Relaxed surfaces of TcOsMn6 (P-6m2)

Miller indices refer to the conventional cell with roughly a = 5.1 Å, c = 4.1 Å. A slab's termination, or an adsorbate's site, needn't be the most stable one. Unless it was free, the lattice is the bulk crystal's, which may come from another functional.

A (0001) slab (18 Mn, 3 Os and 3 Tc atoms), relaxed in PBEsol with the first 8 atoms held:
24
Lattice="5.0675 0 0 -2.5338 4.3886 0 0 0 24.5782" pbc="T T F"
Mn 0 1.426 11.275
Os 2.534 1.463 11.275
Mn -1.299 3.676 11.275
Mn 1.299 3.676 11.275
Mn 1.237 0.714 13.303
Mn 3.831 0.714 13.303
Tc 0 2.926 13.303
Mn 2.534 2.961 13.303
Mn 0 1.435 7.278
Os 2.534 1.463 7.253
Mn -1.291 3.671 7.278
Mn 1.291 3.671 7.278
Mn 1.237 0.714 9.161
Mn 3.83 0.714 9.161
Tc 0 2.926 9.193
Mn 2.534 2.96 9.161
Mn 0 1.434 15.428
Os 2.534 1.463 15.368
Mn -1.292 3.672 15.428
Mn 1.292 3.672 15.428
Mn 1.24 0.716 17.295
Mn 3.827 0.716 17.295
Mn 2.534 2.956 17.295
Tc 0 2.926 17.37

A (10-10) slab (18 Mn, 3 Os and 3 Tc atoms), relaxed in PBEsol with the first 8 atoms held:
24
Lattice="4.0553 0 0 0 5.0675 0 0 0 26.1787" pbc="T T F"
Mn 2.028 1.299 11.609
Mn 2.028 3.769 11.609
Mn 0 2.534 12.323
Tc 0 0 12.358
Os 2.028 2.534 13.821
Mn 2.028 0 13.858
Mn 0 1.237 14.57
Mn 0 3.831 14.57
Mn 2.028 1.249 7.336
Mn 2.028 3.818 7.336
Tc 0 2.534 7.945
Mn 0 0 7.966
Os 2.028 0 9.44
Mn 2.028 2.534 9.447
Mn 0 1.31 10.164
Mn 0 3.758 10.164
Mn 2.028 1.224 16.012
Mn 2.028 3.843 16.012
Mn 0 0 16.719
Tc 0 2.534 16.748
Os 2.028 0 18.212
Mn 2.028 2.534 18.206
Mn 0 1.28 18.847
Mn 0 3.787 18.847

A (20-21) slab (36 Mn, 6 Os and 6 Tc atoms), relaxed in PBEsol with the first 16 atoms held:
48
Lattice="5.0675 0 0 2.5338 9.2217 0 0 0 24.4741" pbc="T T F"
Mn 1.297 1.818 11.126
Mn 3.77 1.818 11.126
Tc 2.534 6.437 11.11
Mn 5.068 6.454 11.08
Os 5.068 3.958 11.432
Mn 3.832 8.577 11.416
Mn 6.303 8.577 11.416
Mn 2.534 3.94 11.464
Mn 2.534 0.799 13.01
Tc 5.068 0.782 13.04
Mn 3.77 5.384 13.056
Mn 6.365 5.384 13.056
Mn 1.299 2.922 13.346
Mn 3.769 2.922 13.346
Mn 2.534 7.507 13.394
Os 5.068 7.524 13.362
Mn 1.098 3.903 7.336
Mn 3.972 3.901 7.335
Mn 2.535 8.44 7.304
Tc 5.067 8.69 7.319
Mn 1.172 1.52 7.591
Mn 3.893 1.52 7.592
Os 2.534 6.054 7.561
Mn 5.067 6.003 7.705
Tc 2.534 2.845 9.193
Mn 5.067 2.895 9.221
Mn 3.833 7.46 9.18
Mn 6.302 7.46 9.179
Mn 3.826 4.974 9.433
Mn 6.309 4.974 9.433
Mn 2.534 0.323 9.474
Os 5.068 0.368 9.473
Mn 2.533 4.421 15.024
Tc 5.067 4.368 14.975
Mn 3.79 8.968 15.062
Mn 6.346 8.969 15.06
Mn 5.067 1.829 15.273
Os 2.533 1.889 15.272
Mn 3.765 6.507 15.277
Mn 6.369 6.508 15.278
Mn 2.534 8.047 16.792
Mn 1.231 3.262 16.871
Mn 3.837 3.262 16.87
Tc 5.066 7.702 17.019
Mn 1.101 0.838 17.13
Mn 3.955 0.828 17.126
Mn 5.067 5.342 17.126
Os 2.534 5.455 17.156

A (10-11) slab (24 Mn, 4 Os and 4 Tc atoms), relaxed in PBEsol with the first 12 atoms held:
32
Lattice="5.0675 0 0 2.5338 5.9754 0 0 0 25.8329" pbc="T T F"
Mn 2.534 1.952 11.204
Os 5.068 1.979 11.179
Tc 2.534 4.43 11.676
Mn 5.068 4.456 11.652
Mn 1.299 0.381 12.656
Mn 3.769 0.381 12.656
Mn 1.297 2.806 13.177
Mn 3.77 2.806 13.177
Mn 2.534 4.705 14.183
Os 5.068 4.732 14.158
Mn 2.534 1.232 14.63
Tc 5.068 1.207 14.654
Mn 3.865 3.395 7.47
Mn 6.27 3.395 7.47
Mn 5.068 5.072 8.314
Os 2.534 5.381 8.277
Tc 2.534 1.541 8.553
Mn 5.068 1.791 8.667
Mn 3.804 3.562 9.661
Mn 6.331 3.562 9.661
Mn 1.315 0.065 10.255
Mn 3.753 0.065 10.255
Mn 3.765 3.132 15.587
Mn 6.37 3.132 15.587
Mn 3.807 5.577 16.169
Mn 6.328 5.577 16.169
Mn 5.068 1.393 17.158
Os 2.534 1.595 17.2
Mn 2.534 4.097 17.513
Tc 5.068 3.717 17.619
Mn 3.734 5.767 18.357
Mn 6.401 5.767 18.357
